Relaxed structures from a DFT study of an O vacancy near the interface of amorphous SiO2 on amorphous InGaZnO4

They can include metastable forms and reference structures, such as a clean host or a free molecule. Learned potentials proposed many of the starting structures, and made any amorphous part.

A reaction's end (Ga20H2In20O149Si35Zn20, charge +2), relaxed in r2SCAN:
246
Lattice="11 0 0 0 11 0 0 0 26.3236" pbc="T T T"
Si 9.317 10.108 0.112
O 4.715 10.291 0.143
O 7.623 9.993 0.19
O 6.718 1.918 0.403
O 9.768 0.572 0.478
Zn 0.478 5.803 0.546
O 1.559 7.492 0.515
Zn 8.838 2.167 0.603
O 4.639 3.779 0.582
Ga 6.273 0.184 0.716
O 2.155 2.526 0.728
O 2.05 10.428 0.819
In 5.416 5.815 0.928
O 9.579 6.035 1.001
O 6.668 7.474 1.161
O 10.013 9.059 1.169
In 8.661 7.582 1.903
Ga 0.914 8.776 1.863
Zn 3.021 3.906 1.956
In 1.885 1.039 2.182
O 9.078 3.294 2.151
O 1.101 4.782 2.181
O 6.048 10.858 2.489
Zn 4.595 9.448 2.612
O 4.307 5.46 2.689
Ga 10.713 3.678 2.84
O 2.692 8.504 2.813
O 10.96 7.543 3.097
O 6.004 2.924 3.165
O 0.707 10.288 3.169
O 3.498 10.98 3.326
O 0.498 2.099 3.352
O 3.169 2.576 3.431
Zn 7.862 2.589 3.424
Zn 3.666 7.053 3.715
O 8.165 8.593 3.655
Ga 5.568 4.586 3.791
Zn 0.84 5.978 3.835
Zn 7.447 10.359 3.783
O 7.024 5.715 3.905
In 5.031 1.276 3.984
Ga 2.25 9.87 4.128
O 8.558 0.925 4.158
O 5.116 8.315 4.202
O 10.377 4.629 4.465
In 10.633 0.66 4.609
Zn 6.839 7.502 4.797
In 9.97 8.251 4.794
O 2.414 6.213 4.95
Ga 2.512 2.232 5.128
O 6.236 10.981 5.246
O 1.706 0.588 5.422
In 8.425 5.027 5.351
O 4.791 4.654 5.469
O 7.325 3.247 5.558
O 2.604 9.076 5.71
O 10.165 10 5.789
O 4.201 1.908 5.909
O 8.621 7.025 5.887
Zn 5.066 9.45 5.863
O 10.127 1.938 6.246
O 1.85 3.606 6.215
Zn 10.871 3.737 6.245
Ga 3.135 4.974 6.235
O 0.216 7.156 6.166
In 7.946 1.271 6.256
Ga 1.958 7.559 6.508
Ga 5.681 3.565 6.727
O 6.205 8.042 6.818
O 9.474 4.837 7.287
In 2.032 10.551 7.266
O 3.163 6.424 7.411
O 6.176 1.883 7.503
Ga 9.988 6.71 7.502
O 4.256 10.215 7.494
Ga 4.538 1.045 7.637
O 6.571 4.977 7.679
Zn 9.905 9.99 7.7
Zn 5.308 6.58 7.829
O 7.914 10.684 7.777
O 4.026 3.959 7.922
Ga 7.452 8.832 7.916
Zn 10.475 1.765 8.241
O 1.704 8.649 8.225
O 9.188 8.229 8.302
O 0.327 0.035 8.433
O 2.801 1.308 8.356
O 8.588 2.255 8.366
Ga 7.992 4.046 8.547
Ga 2.487 3.111 8.557
O 0.653 3.306 8.782
O 0.366 6.22 8.8
Ga 7.059 1.222 9.143
O 4.45 7.604 9.336
In 2.293 6.96 9.423
O 5.164 0.694 9.591
In 4.781 9.634 9.597
Ga 10.808 4.709 9.666
O 6.799 8.883 9.655
O 6.716 3.152 9.808
O 8.963 4.879 9.918
Zn 0.977 9.609 9.922
Zn 5.026 4.094 9.979
O 3.261 3.148 10.359
O 7.773 0.536 10.732
O 2.936 10.095 10.695
In 3.214 1.135 10.841
O 6.223 5.708 10.82
O 3.428 5.753 10.794
In 8.401 9.44 10.848
O 10.341 10.164 10.803
Ga 4.887 6.89 11.026
O 1.42 8.014 11.131
O 9.809 2.414 11.349
Ga 7.992 5.668 11.338
O 0.538 4.93 11.362
In 7.754 2.517 11.537
Ga 10.573 0.783 11.662
Zn 2.408 4.311 11.672
O 8.966 7.184 11.719
O 1.302 1.402 11.837
O 4.783 8.442 12.029
In 0.177 6.875 12.359
O 5.889 2.49 12.466
Zn 10.392 3.811 12.593
O 8.047 4.342 12.64
In 2.715 8.966 12.67
O 7.623 9.386 12.789
O 3.66 1.134 12.955
O 9.945 0.046 13.338
Si 5.148 1.466 13.524
H 4.457 6.015 13.508
Ga 5.792 9.154 13.472
O 5.961 0.045 13.569
Zn 7.937 0.149 13.606
O 2.558 4.307 13.596
O 2.143 7.013 13.552
Zn 8.549 7.858 13.587
O 10.362 5.477 13.702
O 10.446 8.391 13.674
O 1.378 10.239 13.799
In 1.778 1.536 13.904
Si 3.078 5.765 13.98
O 10.9 2.626 14.103
Si 10.819 9.89 14.125
O 8.242 1.99 14.188
In 6.749 3.603 14.29
O 6.634 7.789 14.472
O 4.082 9.25 14.45
O 5.251 2.281 14.889
Si 9.586 2.459 15.021
Si 9.794 5.407 15.195
O 6.247 5.262 15.271
O 8.62 6.547 15.354
O 9.082 3.963 15.49
Si 6.967 6.638 15.565
O 3.32 5.935 15.732
O 10.336 10.013 15.677
O 2.164 1.807 15.84
H 3.551 6.889 15.968
Si 4.098 9.607 16.045
O 0.009 5.631 16.205
O 9.861 1.519 16.291
O 5.439 10.432 16.369
O 7.932 10.79 16.541
O 2.799 10.364 16.601
Si 9.539 10.978 16.701
O 4.239 8.172 16.836
O 4.365 3.73 17.003
Si 2.488 0.901 17.107
O 6.639 7.119 17.071
Si 3.524 5.051 17.226
Si 6.533 0.177 17.287
O 6.308 1.783 17.366
O 2.015 4.829 17.713
Si 0.509 5.465 17.718
Si 4.948 2.504 17.906
Si 5.268 7.401 17.878
O 3.791 1.389 17.957
O 4.386 6.061 18.136
O 1.28 0.917 18.171
O 9.989 10.685 18.211
O 0.565 6.969 18.305
O 10.503 4.517 18.539
O 6.476 10.618 18.804
Si 10.969 0.673 19.059
O 5.714 8.15 19.225
O 10.096 2.016 19.299
O 5.315 3.114 19.362
O 2.586 8.097 19.603
Si 10.319 3.522 19.808
Si 1.136 7.38 19.752
Si 5.841 9.639 19.914
O 4.303 9.961 20.318
O 3.128 4.052 20.421
O 0.381 0.028 20.466
O 0.149 8.403 20.512
O 1.315 6.021 20.593
O 0.663 3.498 20.69
Si 4.707 3.847 20.66
O 9.082 4.045 20.725
O 5.317 5.337 20.873
Si 3.326 8.801 20.876
Si 1.771 4.569 21.11
O 6.675 9.726 21.28
Si 0.623 9.715 21.36
O 4.087 7.631 21.709
O 2.182 9.513 21.762
O 4.953 2.974 21.992
Si 5.045 6.382 22.081
Si 8.806 3.934 22.316
O 6.497 6.954 22.448
O 7.517 3.014 22.582
O 1.928 4.696 22.702
O 10.81 9.851 22.722
Si 6.719 10.345 22.801
O 6.037 0.81 22.875
O 8.918 8.033 22.86
Si 6.076 2.408 23.006
O 10.157 3.393 23.014
O 8.549 5.393 23.038
O 8.3 10.591 23.097
Si 7.877 6.871 23.242
O 4.384 5.541 23.326
Si 9.423 9.483 23.417
Si 2.933 5.047 23.903
O 6.05 9.364 23.874
O 5.718 2.87 24.521
Si 10.575 3.423 24.583
O 2.381 6.338 24.729
O 0.741 2.333 24.826
O 2.976 3.686 24.795
O 7.607 6.926 24.852
O 9.691 9.457 25.001
O 2.834 9.086 25.084
O 2.993 0.915 25.154
O 10.917 4.916 25.169
O 9.136 3.167 25.331
Si 2.247 2.365 25.434
In 8.719 5.259 25.653
Si 2.764 7.573 25.71
In 6.211 8.443 25.657
Si 3.131 10.466 25.919
Si 5.93 3.226 26.084
O 4.317 7.29 26.197
O 6.867 4.561 26.289

A reaction's end (Ga20H2In20O149Si35Zn20, charge +2), relaxed in r2SCAN:
246
Lattice="11 0 0 0 11 0 0 0 26.3236" pbc="T T T"
Si 9.321 10.107 0.111
O 4.726 10.286 0.114
O 7.628 9.979 0.192
O 6.722 1.905 0.446
O 9.771 0.566 0.498
Zn 0.461 5.801 0.532
O 1.551 7.49 0.515
Zn 8.841 2.162 0.609
O 4.64 3.765 0.594
Ga 6.277 0.164 0.721
O 2.152 2.514 0.725
O 2.065 10.414 0.821
In 5.399 5.811 0.904
O 9.559 6.04 0.98
O 6.612 7.498 1.165
O 10.01 9.053 1.172
In 8.616 7.588 1.844
Zn 3.017 3.89 1.942
Ga 0.914 8.769 1.85
In 1.895 1.026 2.179
O 9.072 3.292 2.161
O 1.093 4.772 2.17
O 6.049 10.807 2.495
Zn 4.615 9.403 2.637
O 4.306 5.444 2.68
Ga 10.713 3.662 2.836
O 2.737 8.484 2.809
O 10.998 7.543 3.1
O 5.992 2.879 3.164
O 0.723 10.27 3.161
O 0.489 2.078 3.331
O 3.51 10.961 3.33
O 3.164 2.569 3.431
Zn 7.857 2.565 3.419
O 8.151 8.559 3.627
Zn 3.681 7.022 3.713
Ga 5.556 4.548 3.771
Zn 0.845 5.961 3.811
Zn 7.45 10.326 3.795
O 7.023 5.66 3.897
In 5.053 1.224 3.992
Ga 2.263 9.843 4.114
O 8.553 0.896 4.154
O 5.133 8.265 4.268
O 10.399 4.605 4.477
In 10.633 0.65 4.596
Zn 6.844 7.446 4.793
In 9.941 8.24 4.757
O 2.418 6.198 4.952
Ga 2.546 2.219 5.128
In 8.427 4.989 5.347
O 6.244 10.919 5.277
O 1.707 0.59 5.402
O 7.328 3.198 5.531
O 4.784 4.622 5.457
O 2.579 9.055 5.709
O 10.158 9.985 5.773
O 4.234 1.878 5.903
O 8.57 7.008 5.864
Zn 5.086 9.367 5.927
O 0.145 7.148 6.14
O 10.127 1.932 6.238
In 7.955 1.248 6.257
O 1.906 3.57 6.286
Zn 10.891 3.725 6.256
Ga 3.171 5.003 6.267
Ga 1.887 7.527 6.437
Ga 5.698 3.529 6.689
O 6.205 8.011 6.997
In 2.001 10.558 7.236
O 9.483 4.839 7.277
O 6.181 1.864 7.521
O 2.866 6.349 7.481
Ga 9.923 6.725 7.487
O 4.25 10.166 7.523
Ga 4.55 1.003 7.641
O 6.674 4.902 7.613
Zn 9.948 9.957 7.69
O 7.953 10.731 7.808
O 4.072 3.935 7.922
Ga 7.443 8.936 7.973
Zn 10.445 1.75 8.246
O 1.59 8.727 8.2
O 2.788 1.286 8.269
Zn 5.85 6.552 8.277
O 9.152 8.248 8.307
O 0.312 0.058 8.443
O 8.588 2.249 8.38
Ga 2.431 3.079 8.378
Ga 8.044 4.024 8.551
O 0.619 3.322 8.715
O 0.256 6.293 8.836
Ga 7.05 1.249 9.179
In 2.162 7.086 9.339
O 4.292 7.474 9.475
O 5.114 0.715 9.603
Ga 10.838 4.716 9.638
In 4.701 9.614 9.612
O 6.743 9.034 9.699
O 6.722 3.193 9.821
Zn 4.949 3.841 9.817
O 9.022 4.801 9.946
Zn 0.974 9.694 9.975
O 3.131 3.115 10.232
O 6.616 6.267 10.262
O 2.907 10.101 10.711
O 7.769 0.619 10.768
In 3.184 1.133 10.879
In 8.401 9.553 10.906
O 10.369 10.261 10.875
Ga 5.137 6.95 11.052
O 1.486 7.979 11.131
Ga 8.1 5.792 11.246
O 0.627 4.974 11.313
O 4.269 5.263 11.255
O 9.806 2.472 11.444
In 7.753 2.612 11.594
Zn 2.343 4.136 11.626
O 9.091 7.267 11.706
Ga 10.618 0.856 11.799
O 1.322 1.584 11.913
H 4.627 4.89 12.081
O 4.829 8.431 12.076
O 5.846 2.53 12.435
In 0.215 6.894 12.399
Zn 10.532 3.833 12.601
O 7.762 4.542 12.563
In 2.755 8.872 12.782
O 7.662 9.416 12.846
O 3.667 1.161 12.969
O 9.968 0.07 13.417
O 2.206 6.811 13.45
O 5.979 0.072 13.541
Si 5.168 1.489 13.511
O 2.495 4.118 13.53
Ga 5.821 9.17 13.543
H 4.456 5.713 13.633
Zn 8.591 7.867 13.605
Zn 7.955 0.169 13.71
O 10.31 5.47 13.677
O 10.485 8.39 13.729
O 1.417 10.198 13.738
In 1.923 1.9 13.975
O 8.242 2.073 14.114
O 10.907 2.677 14.141
Si 3.051 5.565 14.108
Si 10.884 9.9 14.159
In 6.719 3.675 14.33
O 6.668 7.726 14.409
O 4.118 9.199 14.493
O 5.252 2.316 14.873
Si 9.568 2.498 15.017
Si 9.799 5.422 15.21
O 6.295 5.266 15.424
O 8.654 6.583 15.395
O 9.048 3.993 15.483
Si 6.99 6.672 15.61
O 3.179 5.639 15.701
O 10.406 10.037 15.714
O 2.153 1.951 15.942
Si 4.095 9.648 16.083
O 0.049 5.581 16.186
O 9.814 1.54 16.271
O 5.431 10.545 16.252
O 2.775 10.46 16.502
O 7.932 10.794 16.464
Si 9.539 10.99 16.691
Si 2.485 0.946 17.136
O 4.374 3.706 17.106
O 6.637 7.261 17.058
O 4.26 8.388 17.061
Si 6.529 0.168 17.248
Si 3.509 5.053 17.177
O 6.316 1.768 17.416
Si 0.538 5.453 17.722
O 2.031 4.832 17.829
Si 5.255 7.431 17.904
O 3.797 1.354 18.013
Si 4.952 2.484 17.979
O 4.408 6.07 18.067
O 1.258 0.904 18.182
O 9.939 10.721 18.216
O 0.538 6.967 18.297
O 10.482 4.53 18.526
O 6.475 10.5 18.718
Si 10.939 0.689 19.067
O 10.074 2.037 19.302
O 5.756 8.048 19.319
O 5.334 3.04 19.454
O 2.584 8.086 19.597
Si 1.131 7.376 19.735
Si 10.301 3.546 19.8
Si 5.868 9.577 19.897
O 4.335 9.93 20.302
O 3.117 4.025 20.447
O 0.335 0.038 20.476
O 0.15 8.409 20.497
O 1.309 6.03 20.601
O 0.64 3.513 20.689
Si 4.692 3.826 20.699
O 9.068 4.071 20.73
O 5.298 5.32 20.891
Si 3.329 8.796 20.858
Si 1.76 4.572 21.104
Si 0.622 9.717 21.346
O 6.713 9.751 21.253
O 4.062 7.628 21.727
O 2.189 9.541 21.729
O 4.917 2.987 22.061
Si 5.028 6.382 22.081
Si 8.793 3.943 22.316
O 6.485 6.949 22.448
O 7.5 3.032 22.587
O 1.913 4.693 22.703
O 10.825 9.825 22.724
Si 6.737 10.35 22.777
O 6.05 0.811 22.869
O 8.909 8.03 22.879
Si 6.071 2.406 23.022
O 10.141 3.389 23.014
O 8.54 5.393 23.073
O 8.316 10.594 23.099
O 4.373 5.553 23.344
Si 7.857 6.876 23.251
Si 9.433 9.481 23.416
O 6.062 9.364 23.846
Si 2.92 5.045 23.897
O 5.734 2.838 24.555
Si 10.566 3.41 24.578
O 2.351 6.328 24.732
O 0.736 2.324 24.823
O 2.971 3.686 24.8
O 7.578 6.928 24.863
O 9.706 9.463 25.003
O 2.825 9.081 25.076
O 2.988 0.909 25.151
O 10.905 4.903 25.169
O 9.13 3.151 25.334
Si 2.243 2.36 25.427
In 8.708 5.248 25.623
In 6.177 8.452 25.632
Si 2.747 7.567 25.697
Si 3.134 10.46 25.908
Si 5.937 3.208 26.109
O 4.301 7.281 26.179
O 6.871 4.548 26.313

A reaction's end (Ga20H2In20O149Si35Zn20, charge +2), relaxed in r2SCAN:
246
Lattice="11 0 0 0 11 0 0 0 26.3236" pbc="T T T"
Si 9.301 10.101 0.107
O 4.707 10.293 0.123
O 7.607 9.994 0.191
O 6.712 1.916 0.441
O 9.767 0.562 0.468
Zn 0.456 5.809 0.533
O 1.54 7.498 0.516
Zn 8.832 2.153 0.581
O 4.628 3.774 0.596
Ga 6.257 0.177 0.724
O 2.132 2.53 0.726
O 2.044 10.427 0.822
In 5.393 5.822 0.91
O 9.555 6.041 0.988
O 6.634 7.488 1.152
O 9.99 9.057 1.174
Zn 3.009 3.903 1.948
In 8.625 7.58 1.887
Ga 0.892 8.776 1.861
O 9.069 3.286 2.126
In 1.87 1.04 2.175
O 1.085 4.787 2.176
O 6.021 10.846 2.498
Zn 4.574 9.441 2.628
O 4.291 5.467 2.68
Ga 10.693 3.683 2.824
O 2.674 8.503 2.823
O 10.944 7.551 3.101
O 5.982 2.922 3.172
O 0.685 10.29 3.168
O 3.477 10.977 3.333
O 0.484 2.106 3.353
O 3.159 2.563 3.416
Zn 7.838 2.587 3.38
Zn 3.654 7.047 3.709
O 8.132 8.585 3.651
Ga 5.55 4.591 3.784
Zn 0.821 5.979 3.818
Zn 7.426 10.357 3.791
O 7.009 5.719 3.903
In 5.008 1.274 3.992
O 8.524 0.937 4.143
Ga 2.227 9.874 4.131
O 5.096 8.312 4.229
O 10.32 4.655 4.431
In 10.598 0.661 4.592
Zn 6.815 7.499 4.802
In 9.934 8.255 4.783
O 2.386 6.234 4.953
Ga 2.468 2.227 5.103
O 6.22 10.982 5.264
O 1.662 0.581 5.426
In 8.382 5.021 5.368
O 4.769 4.675 5.452
O 7.281 3.248 5.576
O 2.595 9.098 5.721
O 10.055 10.02 5.77
O 4.147 1.864 5.912
O 8.595 7.022 5.903
Zn 5.054 9.445 5.888
O 1.768 3.628 6.093
In 7.915 1.28 6.249
O 10.098 1.944 6.227
Zn 10.826 3.744 6.176
Ga 3.091 4.957 6.23
O 0.187 7.205 6.171
Ga 1.943 7.561 6.463
Ga 5.629 3.581 6.74
O 6.176 8.036 6.867
O 9.481 4.837 7.298
In 2.017 10.573 7.274
O 3.114 6.445 7.417
O 6.134 1.906 7.536
Ga 9.952 6.728 7.486
O 4.241 10.201 7.533
Ga 4.523 1.033 7.646
O 6.554 4.967 7.685
Zn 9.875 10.013 7.686
O 3.908 3.98 7.762
Zn 5.276 6.528 7.823
O 7.856 10.693 7.809
Ga 7.427 8.827 7.962
Zn 10.485 1.806 8.216
O 1.675 8.694 8.238
O 8.583 2.255 8.337
O 9.176 8.252 8.313
O 0.298 0.06 8.418
O 2.806 1.316 8.427
Ga 2.535 3.134 8.603
Ga 7.948 4.026 8.562
O 0.335 6.248 8.798
O 0.699 3.314 8.851
Ga 7.071 1.198 9.132
In 2.241 7.013 9.387
O 4.439 7.518 9.38
O 5.163 0.664 9.63
Ga 10.754 4.73 9.621
In 4.782 9.593 9.624
O 6.8 8.84 9.719
O 6.799 3.092 9.875
O 8.911 4.922 9.901
Zn 0.963 9.632 9.933
O 3.359 3.184 10.399
O 7.773 0.492 10.712
Zn 5.219 3.764 10.733
O 2.928 10.074 10.714
In 3.249 1.101 10.832
In 8.43 9.46 10.903
O 10.388 10.228 10.864
O 6.14 5.585 11.046
O 3.24 5.904 11.039
Ga 4.905 6.881 11.067
O 1.394 8.02 11.147
O 9.841 2.413 11.348
O 0.431 4.931 11.349
Ga 7.978 5.643 11.369
In 7.813 2.386 11.607
Zn 2.021 3.857 11.629
Ga 10.674 0.836 11.746
O 8.922 7.176 11.748
O 1.367 1.657 11.843
H 2.763 6.246 11.845
O 4.797 8.441 12.036
O 5.813 2.542 12.333
In 0.152 6.876 12.374
Zn 10.236 3.871 12.62
O 8.072 4.285 12.645
In 2.72 8.933 12.72
O 7.657 9.41 12.852
O 3.651 1.158 12.963
O 9.971 0.089 13.374
H 4.423 5.574 13.441
O 2.229 6.734 13.351
O 5.98 0.1 13.468
Si 5.153 1.504 13.463
O 2.435 4.04 13.512
Ga 5.797 9.176 13.494
Zn 8.559 7.858 13.638
O 10.311 5.522 13.737
O 10.457 8.41 13.675
O 1.398 10.239 13.721
Zn 7.958 0.103 13.783
In 1.897 1.898 13.973
Si 3.062 5.467 14.035
O 10.867 2.68 14.095
Si 10.863 9.914 14.12
O 8.234 1.998 14.178
In 6.808 3.658 14.372
O 4.096 9.23 14.448
O 6.641 7.787 14.459
O 5.286 2.348 14.805
Si 9.578 2.476 15.029
Si 9.777 5.432 15.246
O 6.263 5.293 15.332
O 8.618 6.581 15.42
O 9.034 3.978 15.486
O 3.21 5.601 15.627
Si 6.954 6.686 15.611
O 10.375 10.03 15.675
O 2.127 1.946 15.942
Si 4.094 9.658 16.043
O 0.016 5.583 16.225
O 5.431 10.56 16.208
O 9.855 1.532 16.287
O 7.932 10.807 16.446
O 2.776 10.462 16.486
Si 9.543 10.982 16.684
O 4.271 8.394 17.014
Si 2.478 0.941 17.132
O 4.391 3.707 17.077
Si 3.504 5.043 17.124
O 6.618 7.211 17.085
Si 6.519 0.171 17.226
O 6.311 1.773 17.393
Si 0.54 5.439 17.742
O 2.031 4.811 17.778
Si 5.223 7.43 17.896
O 3.793 1.361 17.997
Si 4.949 2.489 17.968
O 4.36 6.078 18.034
O 1.263 0.876 18.189
O 9.943 10.693 18.203
O 0.549 6.953 18.314
O 10.495 4.508 18.546
O 6.453 10.494 18.69
Si 10.938 0.662 19.067
O 10.075 2.011 19.298
O 5.714 8.056 19.309
O 5.333 3.046 19.44
O 2.583 8.088 19.606
Si 10.299 3.518 19.812
Si 1.141 7.359 19.753
Si 5.846 9.585 19.885
O 4.318 9.948 20.299
O 3.102 3.973 20.443
O 0.317 0.006 20.475
O 0.155 8.376 20.528
O 1.332 6 20.591
O 0.63 3.487 20.71
Si 4.682 3.818 20.692
O 9.055 4.038 20.724
O 5.254 5.327 20.873
Si 3.325 8.806 20.867
Si 1.759 4.542 21.112
O 6.698 9.76 21.236
Si 0.615 9.699 21.362
O 4.061 7.643 21.735
O 2.184 9.545 21.739
O 4.927 2.986 22.052
Si 5.016 6.384 22.075
Si 8.788 3.933 22.315
O 6.482 6.938 22.42
O 7.502 3.015 22.597
O 1.916 4.687 22.706
O 10.819 9.816 22.739
Si 6.728 10.346 22.769
O 6.038 0.805 22.876
O 8.898 8.024 22.858
Si 6.068 2.401 23.027
O 10.142 3.394 23.009
O 8.533 5.389 23.049
O 8.309 10.589 23.08
Si 7.85 6.868 23.232
O 4.37 5.556 23.341
Si 9.417 9.47 23.413
O 6.063 9.35 23.835
Si 2.918 5.051 23.902
O 5.72 2.842 24.553
Si 10.56 3.425 24.576
O 2.352 6.338 24.731
O 0.728 2.337 24.82
O 2.967 3.694 24.805
O 7.569 6.92 24.843
O 9.666 9.438 25.002
O 2.812 9.091 25.079
O 2.977 0.919 25.156
O 10.897 4.917 25.166
O 9.12 3.167 25.322
Si 2.232 2.371 25.43
In 8.698 5.26 25.635
In 6.187 8.453 25.633
Si 2.74 7.577 25.703
Si 3.117 10.469 25.913
Si 5.924 3.219 26.108
O 4.295 7.296 26.187
O 6.857 4.558 26.307

A reaction's end (Ga20H2In20O149Si35Zn20, charge +2), relaxed in r2SCAN:
246
Lattice="11 0 0 0 11 0 0 0 26.3236" pbc="T T T"
Si 9.304 10.103 0.107
O 4.703 10.291 0.14
O 7.609 9.995 0.182
O 6.704 1.916 0.397
O 9.761 0.567 0.465
Zn 0.468 5.801 0.544
O 1.544 7.493 0.514
Zn 8.825 2.157 0.591
O 4.624 3.78 0.576
Ga 6.259 0.183 0.719
O 2.136 2.531 0.72
O 2.038 10.431 0.818
In 5.402 5.816 0.926
O 9.57 6.033 1.001
O 6.661 7.471 1.155
O 9.995 9.055 1.167
In 8.65 7.573 1.911
Ga 0.894 8.771 1.869
Zn 3.009 3.903 1.954
O 9.061 3.291 2.13
In 1.872 1.041 2.176
O 1.088 4.784 2.181
O 6.032 10.856 2.491
Zn 4.574 9.45 2.611
O 4.293 5.461 2.683
Ga 10.69 3.684 2.828
O 2.666 8.502 2.817
O 10.933 7.544 3.1
O 5.985 2.925 3.16
O 0.686 10.286 3.17
O 0.477 2.102 3.343
O 3.481 10.972 3.328
O 3.158 2.553 3.407
Zn 7.843 2.599 3.409
Zn 3.652 7.051 3.711
O 8.142 8.589 3.659
Ga 5.557 4.589 3.788
Zn 0.823 5.978 3.835
Zn 7.431 10.36 3.788
O 7.011 5.726 3.9
In 5.013 1.275 3.987
O 8.532 0.936 4.146
Ga 2.23 9.873 4.132
O 5.095 8.32 4.199
O 10.319 4.657 4.431
In 10.604 0.661 4.595
Zn 6.812 7.506 4.796
In 9.945 8.255 4.798
O 2.394 6.235 4.951
Ga 2.475 2.225 5.103
O 6.223 10.982 5.256
O 1.669 0.577 5.424
In 8.385 5.035 5.371
O 4.777 4.667 5.454
O 7.297 3.252 5.558
O 2.606 9.089 5.716
O 10.076 10.02 5.78
O 4.15 1.859 5.905
O 8.605 7.031 5.911
Zn 5.042 9.451 5.866
O 1.769 3.638 6.057
In 7.923 1.283 6.249
O 10.104 1.947 6.227
Zn 10.834 3.749 6.181
Ga 3.097 4.951 6.229
O 0.202 7.193 6.175
Ga 1.957 7.559 6.49
Ga 5.641 3.588 6.747
O 6.179 8.038 6.821
O 9.479 4.837 7.293
In 2.038 10.565 7.273
O 3.139 6.432 7.41
O 6.152 1.912 7.522
Ga 9.974 6.723 7.501
O 4.245 10.215 7.515
Ga 4.535 1.045 7.646
O 6.573 4.976 7.676
Zn 9.887 10.019 7.697
O 3.914 3.959 7.763
Zn 5.28 6.54 7.822
O 7.875 10.695 7.797
Ga 7.438 8.825 7.906
Zn 10.504 1.807 8.207
O 1.709 8.665 8.234
O 8.597 2.249 8.349
O 9.181 8.252 8.308
O 0.323 0.058 8.418
O 2.821 1.321 8.443
Ga 7.978 4.033 8.548
Ga 2.551 3.144 8.651
O 0.709 3.32 8.819
O 0.344 6.244 8.809
Ga 7.081 1.19 9.139
In 2.284 6.964 9.42
O 4.474 7.547 9.355
O 5.194 0.661 9.611
Ga 10.797 4.719 9.647
In 4.792 9.596 9.604
O 6.803 8.845 9.655
O 6.794 3.108 9.849
O 8.944 4.893 9.915
Zn 0.968 9.589 9.897
O 3.353 3.168 10.44
O 7.809 0.504 10.738
Zn 5.216 3.811 10.691
O 2.949 10.062 10.694
In 3.206 1.101 10.806
In 8.413 9.395 10.831
O 10.344 10.138 10.785
O 3.301 5.853 10.927
O 6.165 5.606 11.075
Ga 4.85 6.845 11.057
O 1.389 8.03 11.137
O 9.877 2.402 11.318
O 0.507 4.934 11.357
Ga 7.999 5.64 11.366
Ga 10.599 0.753 11.627
In 7.845 2.45 11.556
Zn 2.363 4.323 11.687
O 8.942 7.173 11.733
O 1.321 1.371 11.819
O 4.793 8.435 12.024
O 5.844 2.571 12.338
In 0.176 6.878 12.361
Zn 10.407 3.81 12.59
O 8.112 4.29 12.646
In 2.714 8.947 12.653
O 7.619 9.383 12.776
O 3.662 1.193 12.93
O 9.962 0.049 13.319
Si 5.158 1.527 13.449
Ga 5.791 9.185 13.449
O 5.971 0.107 13.466
H 4.436 6.034 13.519
Zn 7.954 0.13 13.576
O 2.538 4.318 13.612
O 2.119 7.032 13.584
Zn 8.543 7.87 13.597
O 10.362 5.485 13.705
O 10.436 8.395 13.672
O 1.385 10.233 13.799
In 1.781 1.519 13.889
Si 3.058 5.778 13.985
O 8.258 1.976 14.145
O 10.914 2.63 14.098
Si 10.825 9.891 14.117
In 6.829 3.651 14.309
O 4.093 9.29 14.428
O 6.646 7.859 14.515
O 5.322 2.341 14.807
Si 9.593 2.449 14.997
O 6.236 5.312 15.231
Si 9.788 5.408 15.192
O 8.617 6.549 15.358
O 9.056 3.955 15.456
Si 6.965 6.674 15.572
O 3.309 5.945 15.737
O 10.329 10.023 15.665
O 2.188 1.8 15.821
H 3.55 6.896 15.969
Si 4.108 9.621 16.028
O 10.997 5.6 16.21
O 9.853 1.525 16.278
O 5.443 10.465 16.334
O 7.93 10.8 16.545
O 2.808 10.362 16.604
Si 9.537 10.983 16.696
O 4.264 8.184 16.813
O 4.369 3.741 16.992
Si 2.494 0.902 17.098
O 6.647 7.107 17.093
Si 3.518 5.057 17.223
Si 6.527 0.194 17.278
O 6.302 1.801 17.347
O 2.013 4.82 17.713
Si 0.506 5.455 17.723
Si 4.945 2.517 17.905
Si 5.266 7.408 17.878
O 3.792 1.398 17.952
O 4.373 6.075 18.133
O 1.277 0.927 18.152
O 9.994 10.687 18.202
O 0.562 6.965 18.293
O 10.499 4.512 18.545
O 6.445 10.633 18.791
Si 10.975 0.674 19.052
O 5.702 8.163 19.223
O 10.096 2.011 19.297
O 5.313 3.123 19.359
O 2.578 8.099 19.598
Si 1.129 7.379 19.743
Si 10.313 3.516 19.814
Si 5.823 9.653 19.911
O 4.286 9.968 20.32
O 3.12 4.049 20.416
O 0.395 0.023 20.451
O 0.14 8.401 20.503
O 1.306 6.016 20.577
O 0.658 3.494 20.694
Si 4.699 3.849 20.66
O 9.071 4.036 20.721
O 5.306 5.339 20.871
Si 3.316 8.8 20.876
Si 1.765 4.569 21.107
O 6.665 9.742 21.271
Si 0.613 9.711 21.354
O 4.079 7.631 21.705
O 2.169 9.502 21.766
O 4.944 2.973 21.988
Si 5.037 6.384 22.082
Si 8.795 3.933 22.314
O 6.49 6.957 22.441
O 7.506 3.013 22.579
O 1.923 4.709 22.695
O 10.791 9.857 22.709
Si 6.705 10.346 22.8
O 6.023 0.811 22.879
O 8.908 8.034 22.852
Si 6.065 2.409 23.006
O 10.148 3.394 23.008
O 8.539 5.394 23.027
O 8.286 10.591 23.097
Si 7.868 6.871 23.238
O 4.377 5.545 23.327
Si 9.41 9.483 23.413
Si 2.925 5.052 23.902
O 6.037 9.358 23.866
O 5.706 2.876 24.518
Si 10.563 3.423 24.579
O 2.371 6.341 24.729
O 0.729 2.332 24.815
O 2.965 3.687 24.786
O 7.598 6.924 24.846
O 9.681 9.451 24.996
O 2.82 9.089 25.083
O 2.983 0.916 25.151
O 10.905 4.915 25.166
O 9.122 3.167 25.322
Si 2.234 2.366 25.428
In 8.707 5.257 25.657
Si 2.751 7.576 25.711
In 6.201 8.444 25.654
Si 3.119 10.469 25.918
Si 5.916 3.226 26.083
O 4.305 7.294 26.197
O 6.854 4.561 26.289
